Relaxed structures from a DFT study of 1-dimethylamino-2-propanol adsorbed on bare Cu(111)

They can include metastable forms and reference structures, such as a clean host or a free molecule. Learned potentials proposed many of the starting structures, and made any amorphous part.

A slab (C5Cu64H13NO), relaxed in r2SCAN+rVV10 with the first 32 atoms held:
84
Lattice="10.07 0 0 -5.035 8.7209 0 0 0 27" pbc="T T F"
Cu 0 1.454 5
Cu 2.518 1.454 5
Cu 5.035 1.454 5
Cu 7.553 1.454 5
Cu -1.259 3.634 5
Cu 1.259 3.634 5
Cu 3.776 3.634 5
Cu 6.294 3.634 5
Cu -2.518 5.814 5
Cu 0 5.814 5
Cu 2.518 5.814 5
Cu 5.035 5.814 5
Cu -3.776 7.994 5
Cu -1.259 7.994 5
Cu 1.259 7.994 5
Cu 3.776 7.994 5
Cu 1.259 0.727 7.056
Cu 3.776 0.727 7.056
Cu 6.294 0.727 7.056
Cu 8.811 0.727 7.056
Cu 0 2.907 7.056
Cu 2.518 2.907 7.056
Cu 5.035 2.907 7.056
Cu 7.553 2.907 7.056
Cu -1.259 5.087 7.056
Cu 1.259 5.087 7.056
Cu 3.776 5.087 7.056
Cu 6.294 5.087 7.056
Cu -2.518 7.267 7.056
Cu 0 7.267 7.056
Cu 2.518 7.267 7.056
Cu 5.035 7.267 7.056
Cu 2.483 0.02 9.084
Cu 5.001 0.022 9.09
Cu 7.517 0.02 9.092
Cu 10.026 0.025 9.081
Cu 1.22 2.197 9.085
Cu 3.74 2.2 9.095
Cu 6.259 2.2 9.094
Cu 8.775 2.2 9.089
Cu -0.038 4.403 9.127
Cu 2.483 4.382 9.086
Cu 5 4.383 9.088
Cu 7.515 4.395 9.111
Cu 1.2 6.553 9.13
Cu 3.738 6.569 9.077
Cu 6.271 6.559 9.103
Cu -1.286 6.548 9.156
Cu -0.049 1.481 11.132
Cu 2.471 1.485 11.13
Cu 4.99 1.486 11.136
Cu 7.507 1.478 11.135
Cu -1.306 3.634 11.104
Cu 1.226 3.639 11.093
Cu 6.234 3.647 11.115
Cu 3.735 3.658 11.12
Cu 2.494 5.846 11.097
Cu 4.968 5.844 11.098
Cu 1.22 8.038 11.114
Cu 3.732 8.023 11.133
Cu -3.841 8.053 11.083
Cu -1.302 8.058 11.101
Cu -2.573 5.828 11.181
Cu -0.027 5.838 11.332
O -2.728 6.261 13.296
H -3.642 6.575 13.377
H 2.159 5.645 13.529
H -1.117 4.008 13.559
H 1.352 4.066 13.579
N 0.057 5.731 13.661
H 0.923 7.621 13.853
H 6.569 3.767 13.957
C 1.337 5.083 13.98
H -0.838 7.616 13.98
C -1.005 4.872 14.228
C 0.067 7.076 14.253
C -2.356 5.516 14.467
C 6.675 4.462 14.796
H 5.703 4.923 14.982
H 1.485 5.04 15.071
H -0.679 4.486 15.208
H -2.276 6.235 15.293
H 0.159 7.026 15.35
H 6.962 3.899 15.686

A slab (C5Cu64H13NO), relaxed in r2SCAN+rVV10 with the first 32 atoms held:
84
Lattice="10.07 0 0 -5.035 8.7209 0 0 0 27" pbc="T T F"
Cu 0 1.454 5
Cu 2.518 1.454 5
Cu 5.035 1.454 5
Cu 7.553 1.454 5
Cu -1.259 3.634 5
Cu 1.259 3.634 5
Cu 3.776 3.634 5
Cu 6.294 3.634 5
Cu -2.518 5.814 5
Cu 0 5.814 5
Cu 2.518 5.814 5
Cu 5.035 5.814 5
Cu -3.776 7.994 5
Cu -1.259 7.994 5
Cu 1.259 7.994 5
Cu 3.776 7.994 5
Cu 1.259 0.727 7.056
Cu 3.776 0.727 7.056
Cu 6.294 0.727 7.056
Cu 8.811 0.727 7.056
Cu 0 2.907 7.056
Cu 2.518 2.907 7.056
Cu 5.035 2.907 7.056
Cu 7.553 2.907 7.056
Cu -1.259 5.087 7.056
Cu 1.259 5.087 7.056
Cu 3.776 5.087 7.056
Cu 6.294 5.087 7.056
Cu -2.518 7.267 7.056
Cu 0 7.267 7.056
Cu 2.518 7.267 7.056
Cu 5.035 7.267 7.056
Cu 2.478 0.024 9.084
Cu 4.999 0.023 9.086
Cu 7.537 0.012 9.135
Cu 10.011 0.011 9.135
Cu 1.222 2.2 9.09
Cu 3.738 2.202 9.087
Cu 6.257 2.2 9.088
Cu 8.774 2.205 9.089
Cu -0.038 4.378 9.096
Cu 2.482 4.38 9.09
Cu 4.996 4.381 9.09
Cu 7.515 4.381 9.097
Cu -1.296 6.561 9.091
Cu 1.221 6.56 9.088
Cu 3.737 6.587 9.138
Cu 6.258 6.56 9.088
Cu -0.046 1.504 11.102
Cu 2.473 1.482 11.115
Cu 4.985 1.487 11.11
Cu 7.503 1.505 11.109
Cu -1.308 3.665 11.138
Cu 1.211 3.66 11.133
Cu 3.729 3.656 11.122
Cu 6.246 3.66 11.131
Cu -2.56 5.838 11.133
Cu -0.057 5.833 11.123
Cu 2.457 5.82 11.104
Cu 5.005 5.826 11.105
Cu -3.802 8.014 11.098
Cu -1.312 8.019 11.115
Cu 1.196 8.013 11.091
Cu 3.725 8.024 11.375
H 1.197 7.853 13.038
H -4.146 8.227 13.531
H 4.856 6.168 13.636
N 3.828 7.996 13.606
H -0.021 1.024 13.675
H 5.365 1.307 13.829
H 3.089 6.016 13.752
H 7.749 1.001 13.92
C -5.01 8.703 14.002
C 3.95 6.599 14.069
C 1.321 8.126 14.114
H -0.735 8.718 14.34
C 2.712 8.693 14.294
C 5.296 0.427 14.476
H 0.363 6.521 14.645
O 1.19 6.947 14.898
H -4.884 8.672 15.094
H 4.016 6.562 15.165
H 7.961 0 15.375
H 5.405 0.736 15.518

A slab (C5Cu64H13NO), relaxed in r2SCAN+rVV10 with the first 32 atoms held:
84
Lattice="10.07 0 0 -5.035 8.7209 0 0 0 27" pbc="T T F"
Cu 0 1.454 5
Cu 2.518 1.454 5
Cu 5.035 1.454 5
Cu 7.553 1.454 5
Cu -1.259 3.634 5
Cu 1.259 3.634 5
Cu 3.776 3.634 5
Cu 6.294 3.634 5
Cu -2.518 5.814 5
Cu 0 5.814 5
Cu 2.518 5.814 5
Cu 5.035 5.814 5
Cu -3.776 7.994 5
Cu -1.259 7.994 5
Cu 1.259 7.994 5
Cu 3.776 7.994 5
Cu 1.259 0.727 7.056
Cu 3.776 0.727 7.056
Cu 6.294 0.727 7.056
Cu 8.811 0.727 7.056
Cu 0 2.907 7.056
Cu 2.518 2.907 7.056
Cu 5.035 2.907 7.056
Cu 7.553 2.907 7.056
Cu -1.259 5.087 7.056
Cu 1.259 5.087 7.056
Cu 3.776 5.087 7.056
Cu 6.294 5.087 7.056
Cu -2.518 7.267 7.056
Cu 0 7.267 7.056
Cu 2.518 7.267 7.056
Cu 5.035 7.267 7.056
Cu 2.479 0.021 9.088
Cu 4.996 0.045 9.133
Cu 7.515 0.022 9.09
Cu 10.035 0.024 9.09
Cu 1.221 2.205 9.088
Cu 3.76 2.189 9.135
Cu 6.234 2.191 9.133
Cu 8.776 2.206 9.086
Cu -0.038 4.381 9.094
Cu 2.477 4.379 9.085
Cu 4.998 4.381 9.09
Cu 7.519 4.38 9.091
Cu -1.293 6.561 9.09
Cu 1.219 6.565 9.091
Cu 3.738 6.56 9.092
Cu 6.258 6.562 9.096
Cu -0.05 1.481 11.131
Cu 2.447 1.477 11.1
Cu 7.529 1.488 11.101
Cu -1.303 3.662 11.132
Cu 1.208 3.66 11.124
Cu 3.719 3.679 11.098
Cu 6.258 3.679 11.104
Cu -2.564 5.84 11.132
Cu -0.049 5.837 11.125
Cu 2.469 5.837 11.118
Cu 4.989 5.845 11.121
Cu -3.829 8.02 11.126
Cu -1.321 8.004 11.101
Cu 1.218 8.01 11.108
Cu 3.74 8.018 11.111
Cu 4.995 1.481 11.369
H 1.341 8.134 13.141
H 8.464 0.328 13.344
H 3.611 3.216 13.513
N 4.907 1.551 13.6
H 2.882 1 13.668
H 5.335 3.618 13.671
H -1.028 8.362 13.735
H 6.932 1.934 13.841
C 4.552 2.929 13.991
C 3.836 0.662 14.079
C 1.704 8.539 14.119
O 3.119 8.57 14.134
C 6.197 1.245 14.267
H 1.742 6.594 15.001
H 4.433 3 15.081
H 3.778 0.677 15.177
C 1.306 7.571 15.213
H 6.105 1.48 15.339
H 0.226 7.458 15.293
H 1.695 7.922 16.171

A slab (C5Cu64H13NO), relaxed in r2SCAN+rVV10 with the first 32 atoms held:
84
Lattice="10.07 0 0 -5.035 8.7209 0 0 0 27" pbc="T T F"
Cu 0 1.454 5
Cu 2.518 1.454 5
Cu 5.035 1.454 5
Cu 7.553 1.454 5
Cu -1.259 3.634 5
Cu 1.259 3.634 5
Cu 3.776 3.634 5
Cu 6.294 3.634 5
Cu -2.518 5.814 5
Cu 0 5.814 5
Cu 2.518 5.814 5
Cu 5.035 5.814 5
Cu -3.776 7.994 5
Cu -1.259 7.994 5
Cu 1.259 7.994 5
Cu 3.776 7.994 5
Cu 1.259 0.727 7.056
Cu 3.776 0.727 7.056
Cu 6.294 0.727 7.056
Cu 8.811 0.727 7.056
Cu 0 2.907 7.056
Cu 2.518 2.907 7.056
Cu 5.035 2.907 7.056
Cu 7.553 2.907 7.056
Cu -1.259 5.087 7.056
Cu 1.259 5.087 7.056
Cu 3.776 5.087 7.056
Cu 6.294 5.087 7.056
Cu -2.518 7.267 7.056
Cu 0 7.267 7.056
Cu 2.518 7.267 7.056
Cu 5.035 7.267 7.056
Cu 2.494 0.012 9.122
Cu 4.986 0.012 9.116
Cu 7.52 0.024 9.088
Cu 10.032 0.023 9.091
Cu 1.217 2.202 9.089
Cu 3.739 2.201 9.092
Cu 6.262 2.201 9.091
Cu 8.775 2.202 9.096
Cu -0.038 4.381 9.094
Cu 2.478 4.381 9.095
Cu 4.998 4.381 9.098
Cu 7.519 4.381 9.093
Cu -1.297 6.577 9.126
Cu 1.223 6.559 9.092
Cu 3.739 6.562 9.098
Cu 6.256 6.561 9.095
Cu -0.05 1.481 11.129
Cu 2.457 1.502 11.107
Cu 5 1.497 11.098
Cu 7.509 1.479 11.133
Cu -1.305 3.657 11.131
Cu 1.21 3.659 11.134
Cu 3.727 3.663 11.125
Cu 6.25 3.659 11.129
Cu -2.578 5.823 11.118
Cu -0.032 5.823 11.118
Cu 2.476 5.836 11.132
Cu 4.983 5.837 11.132
Cu -3.846 8.016 11.112
Cu 1.242 8.016 11.099
Cu 3.731 8.021 11.134
Cu -1.312 8.017 11.235
O -1.086 8.136 13.329
H -0.267 8.679 13.444
H 2.565 0.921 13.665
H -3.638 7.469 13.763
H 3.864 2.768 13.864
H 5.581 3.139 13.976
C 3.021 0.08 14.214
C 4.74 2.694 14.512
C -3.082 7.828 14.636
N 5.034 1.3 14.816
H 7.063 1.651 15.123
H -2.639 6.966 15.14
H -3.792 8.314 15.308
C 3.872 0.603 15.367
H 4.551 3.28 15.428
C 6.224 1.187 15.643
H 6.462 0.136 15.807
H -0.808 8.464 15.942
H 3.274 1.24 16.037
H 6.105 1.681 16.621

The free adsorbate (C5H13NO), relaxed in r2SCAN+rVV10:
20
C5H13NO
C -2.416 1.021 0.141
C -1.347 -0.019 -0.152
O -1.577 -1.199 0.629
C 0.038 0.507 0.194
N 1.131 -0.134 -0.522
C 1.307 -1.529 -0.15
C 2.365 0.599 -0.305
H -3.412 0.61 -0.035
H -2.359 1.338 1.184
H -2.297 1.896 -0.5
H -1.356 -0.275 -1.221
H -2.465 -1.51 0.435
H 0.067 1.568 -0.064
H 0.162 0.434 1.292
H 2.127 -1.951 -0.732
H 1.543 -1.648 0.923
H 0.4 -2.092 -0.355
H 3.168 0.14 -0.883
H 2.672 0.609 0.757
H 2.249 1.632 -0.636

A slab (C5Cu64H13NO), relaxed in rev-vdW-DF2 with the first 32 atoms held:
84
Lattice="10.204 0 0 -5.102 8.8369 0 0 0 27.3591" pbc="T T F"
Cu 0 1.473 5.066
Cu 2.551 1.473 5.066
Cu 5.102 1.473 5.066
Cu 7.653 1.473 5.066
Cu -1.276 3.682 5.066
Cu 1.276 3.682 5.066
Cu 3.826 3.682 5.066
Cu 6.378 3.682 5.066
Cu -2.551 5.891 5.066
Cu 0 5.891 5.066
Cu 2.551 5.891 5.066
Cu 5.102 5.891 5.066
Cu -3.826 8.1 5.066
Cu -1.276 8.1 5.066
Cu 1.276 8.1 5.066
Cu 3.826 8.1 5.066
Cu 1.276 0.737 7.15
Cu 3.826 0.737 7.15
Cu 6.378 0.737 7.15
Cu 8.928 0.737 7.15
Cu 0 2.946 7.15
Cu 2.551 2.946 7.15
Cu 5.102 2.946 7.15
Cu 7.653 2.946 7.15
Cu -1.276 5.155 7.15
Cu 1.276 5.155 7.15
Cu 3.826 5.155 7.15
Cu 6.378 5.155 7.15
Cu -2.551 7.364 7.15
Cu 0 7.364 7.15
Cu 2.552 7.364 7.15
Cu 5.102 7.364 7.15
Cu 2.515 0.022 9.202
Cu 5.069 0.021 9.203
Cu 1.242 2.228 9.208
Cu 3.791 2.231 9.206
Cu 6.344 2.228 9.205
Cu 8.895 2.233 9.207
Cu -0.035 4.436 9.215
Cu 2.519 4.437 9.209
Cu 5.066 4.438 9.208
Cu 7.619 4.438 9.216
Cu -1.31 6.647 9.211
Cu 1.241 6.646 9.206
Cu 6.345 6.645 9.206
Cu 7.641 0.011 9.254
Cu 10.147 0.009 9.254
Cu 3.79 6.674 9.257
Cu -0.04 1.519 11.248
Cu 5.076 5.902 11.249
Cu -3.849 8.118 11.242
Cu 1.219 8.118 11.238
Cu 2.512 1.498 11.264
Cu 5.058 1.504 11.255
Cu 7.61 1.521 11.255
Cu -1.319 3.711 11.286
Cu 1.234 3.706 11.281
Cu 3.785 3.704 11.271
Cu 6.335 3.707 11.28
Cu -2.588 5.914 11.281
Cu -0.05 5.91 11.274
Cu 2.496 5.898 11.252
Cu -1.322 8.124 11.265
Cu 3.779 8.129 11.546
H 1.235 8.056 13.26
H -4.205 8.266 13.728
H 4.853 6.232 13.84
N 3.888 8.105 13.826
H 0.034 0.987 13.875
H 5.547 1.434 14.042
H 3.071 6.146 13.985
H 7.933 1.042 14.128
C -5.054 8.775 14.208
C 3.965 6.701 14.289
C 1.377 8.328 14.341
C 7.896 0.01 14.511
H 4.437 0.164 14.596
C 5.458 0.56 14.708
H 0.341 6.77 14.923
O 1.209 7.153 15.139
H -4.917 8.744 15.308
H 4.048 6.66 15.393
H 8.115 0.042 15.6
H 5.597 0.883 15.751

A slab (C5Cu64H13NO), relaxed in vdW-DF2 with the first 32 atoms held:
84
Lattice="10.6168 0 0 -5.3084 9.1944 0 0 0 28.4661" pbc="T T F"
Cu 0 1.533 5.271
Cu 2.655 1.533 5.271
Cu 5.308 1.533 5.271
Cu 7.963 1.533 5.271
Cu -1.327 3.831 5.271
Cu 1.327 3.831 5.271
Cu 3.981 3.831 5.271
Cu 6.636 3.831 5.271
Cu -2.655 6.13 5.271
Cu 0 6.13 5.271
Cu 2.655 6.13 5.271
Cu 5.308 6.13 5.271
Cu -3.981 8.428 5.271
Cu -1.327 8.428 5.271
Cu 1.327 8.428 5.271
Cu 3.981 8.428 5.271
Cu 1.327 0.766 7.439
Cu 3.981 0.766 7.439
Cu 6.636 0.766 7.439
Cu 9.289 0.766 7.439
Cu 0 3.065 7.439
Cu 2.655 3.065 7.439
Cu 5.308 3.065 7.439
Cu 7.963 3.065 7.439
Cu -1.327 5.363 7.439
Cu 1.327 5.363 7.439
Cu 3.981 5.363 7.439
Cu 6.636 5.363 7.439
Cu -2.655 7.662 7.439
Cu 0 7.662 7.439
Cu 2.655 7.662 7.439
Cu 5.308 7.662 7.439
Cu 2.628 0.016 9.574
Cu 5.285 0.016 9.573
Cu 7.962 0.005 9.623
Cu 10.569 0.002 9.628
Cu 1.304 2.31 9.58
Cu 3.956 2.314 9.579
Cu 6.612 2.311 9.577
Cu 9.267 2.315 9.578
Cu -0.025 4.609 9.587
Cu 2.633 4.609 9.579
Cu 5.283 4.61 9.579
Cu 7.938 4.611 9.588
Cu -1.352 6.908 9.582
Cu 1.304 6.906 9.576
Cu 3.956 6.937 9.63
Cu 6.613 6.907 9.576
Cu 2.633 1.546 11.733
Cu -0.022 1.565 11.715
Cu 5.282 1.553 11.72
Cu 7.939 1.568 11.718
Cu 1.303 3.843 11.745
Cu 3.958 3.841 11.738
Cu 6.611 3.844 11.745
Cu -2.674 6.141 11.745
Cu -0.032 6.139 11.74
Cu 2.619 6.125 11.714
Cu 5.299 6.13 11.711
Cu -3.987 8.435 11.704
Cu -1.355 8.442 11.733
Cu 1.289 8.434 11.692
Cu -1.353 3.849 11.75
Cu 3.949 8.445 12.02
H 1.402 8.409 13.955
H -4.449 8.573 14.437
H 5.013 6.519 14.542
H 0.005 0.923 14.595
N 4.057 8.401 14.573
H 3.248 6.435 14.71
H 5.91 1.422 14.782
H 8.324 0.984 14.923
C 5.337 9.08 14.93
C 4.14 6.975 15.011
C 1.518 8.653 15.024
H 4.784 0.151 15.264
C 2.95 9.143 15.266
C 5.798 0.533 15.408
H 0.446 7.07 15.557
O 1.309 7.438 15.806
H -5.113 9.059 16.017
H 4.24 6.905 16.104
H 3.131 9.136 16.354
H 5.916 0.816 16.457

The free adsorbate (C5H13NO), relaxed in rev-vdW-DF2:
20
C5H13NO
C 2.475 0.25 -1.101
C 1.114 0.685 -0.592
O 1.296 1.625 0.466
C 0.294 -0.498 -0.07
N -0.907 -0.033 0.625
C -1.425 -1.032 1.55
C -1.946 0.403 -0.302
H 3.048 1.122 -1.443
H 3.043 -0.242 -0.298
H 2.371 -0.45 -1.943
H 0.563 1.17 -1.425
H 0.474 1.552 0.999
H 0.051 -1.198 -0.901
H 0.914 -1.043 0.66
H -2.281 -0.617 2.101
H -1.765 -1.956 1.033
H -0.646 -1.308 2.275
H -2.799 0.804 0.263
H -2.31 -0.431 -0.941
H -1.567 1.198 -0.957

The free adsorbate (C5H13NO), relaxed in vdW-DF2:
20
C5H13NO
C 2.487 0.244 -1.13
C 1.134 0.692 -0.578
O 1.382 1.632 0.501
C 0.299 -0.492 -0.053
N -0.932 -0.03 0.63
C -1.452 -1.046 1.565
C -1.98 0.384 -0.325
H 3.062 1.109 -1.462
H 3.06 -0.273 -0.358
H 2.351 -0.428 -1.981
H 0.578 1.208 -1.375
H 0.564 1.643 1.032
H 0.071 -1.188 -0.881
H 0.904 -1.032 0.68
H -2.318 -0.644 2.092
H -1.76 -1.974 1.051
H -0.685 -1.295 2.298
H -2.839 0.768 0.226
H -2.318 -0.455 -0.959
H -1.609 1.177 -0.973
